Relaxed surfaces of AgSe (R-3m)

Miller indices refer to the conventional cell with roughly a = 4.4 Å, c = 17.9 Å. A slab's termination, or an adsorbate's site, needn't be the most stable one. Unless it was free, the lattice is the bulk crystal's, which may come from another functional.

A (11-20) slab (14 Ag and 14 Se atoms), relaxed in r2SCAN with the first 12 atoms held:
28
Lattice="6.3538 0 0 -3.1526 7.0819 0 0 0 27.8268" pbc="T T F"
Se 1.15 0.512 11.676
Ag 3.814 1.698 11.676
Ag -0.612 5.384 11.676
Se 2.051 6.57 11.676
Ag 0.964 1.843 13.913
Se 3.627 3.029 13.913
Se -0.426 4.053 13.913
Ag 2.237 5.239 13.913
Se 1.15 0.512 16.151
Ag 3.814 1.698 16.151
Ag -0.612 5.384 16.151
Se 2.051 6.57 16.151
Se 1.109 0.522 6.778
Se 2.092 6.56 6.778
Ag 4.046 1.193 8.168
Ag -0.845 5.889 8.168
Ag 1.082 1.361 9.208
Ag 2.119 5.721 9.208
Se 3.572 3.237 9.557
Se -0.371 3.845 9.557
Se 3.572 3.237 18.27
Se -0.371 3.845 18.27
Ag 1.082 1.361 18.618
Ag 2.119 5.721 18.618
Ag 4.046 1.193 19.659
Ag -0.845 5.889 19.659
Se 1.109 0.522 21.048
Se 2.092 6.56 21.048

A (0001) slab (6 Ag and 6 Se atoms), relaxed in r2SCAN with the first 4 atoms held:
12
Lattice="4.4756 0 0 -2.2378 3.876 0 0 0 29.2958" pbc="T T F"
Se 0 2.584 13.005
Ag 2.238 1.292 13.376
Ag 0 2.584 15.92
Se 2.238 1.292 16.291
Se 0 0 7.142
Ag 0 2.584 7.39
Ag 0 0 9.738
Se 0 2.584 10.569
Se 2.238 1.292 18.727
Ag 0 0 19.558
Ag 2.238 1.292 21.906
Se 0 0 22.154

A (01-15) slab (12 Ag and 12 Se atoms), relaxed in r2SCAN with the first 8 atoms held:
24
Lattice="4.4756 0 0 2.2378 8.6847 0 0 0 28.9147" pbc="T T F"
Ag 2.238 5.709 12.381
Se 4.476 0.877 12.803
Se 4.476 4.996 13.521
Ag 2.238 0.164 13.943
Ag 4.476 2.826 14.972
Se 4.476 6.679 15.394
Se 2.238 2.113 16.111
Ag 2.238 5.966 16.533
Se 4.476 8.268 7.088
Ag 2.238 7.206 7.633
Ag 4.476 5.626 7.832
Se 2.238 4.263 8.02
Ag 4.476 8.176 9.637
Se 2.238 3.791 10.354
Se 2.238 7.928 11.014
Ag 4.476 2.778 11.063
Ag 2.238 0.211 17.852
Se 2.238 3.746 17.901
Se 2.238 7.883 18.561
Ag 4.476 3.499 19.278
Se 2.238 7.411 20.895
Ag 4.476 6.048 21.082
Ag 2.238 4.468 21.281
Se 4.476 3.407 21.827

A (11-23) slab (14 Ag and 14 Se atoms), relaxed in r2SCAN with the first 12 atoms held:
28
Lattice="6.3538 0 0 1.5763 7.59 0 0 0 28.1009" pbc="T T F"
Ag 3.814 7.125 11.376
Se 3.627 4.525 11.51
Se 5.928 4.047 12.415
Ag 5.741 1.447 12.549
Ag 2.237 3.494 13.464
Se 2.051 0.894 13.598
Se 4.351 0.416 14.503
Ag 5.741 5.405 14.637
Ag 2.237 7.453 15.552
Se 2.051 4.852 15.686
Se 4.351 4.375 16.591
Ag 4.165 1.774 16.725
Se 5.729 3.869 7.085
Se 1.619 3.498 8.033
Ag 5.359 6.051 8.218
Ag 4.418 3.424 9.257
Se 3.674 0.649 9.44
Ag 0.908 1.54 9.434
Ag 7.234 4.583 10.24
Se 7.376 7.384 10.513
Se 0.603 1.515 17.588
Ag 7.098 4.317 17.861
Se 2.728 0.661 18.661
Ag 7.071 7.359 18.667
Ag 3.56 5.476 18.844
Ag 2.619 2.849 19.883
Se 6.36 5.401 20.068
Se 2.249 5.031 21.016
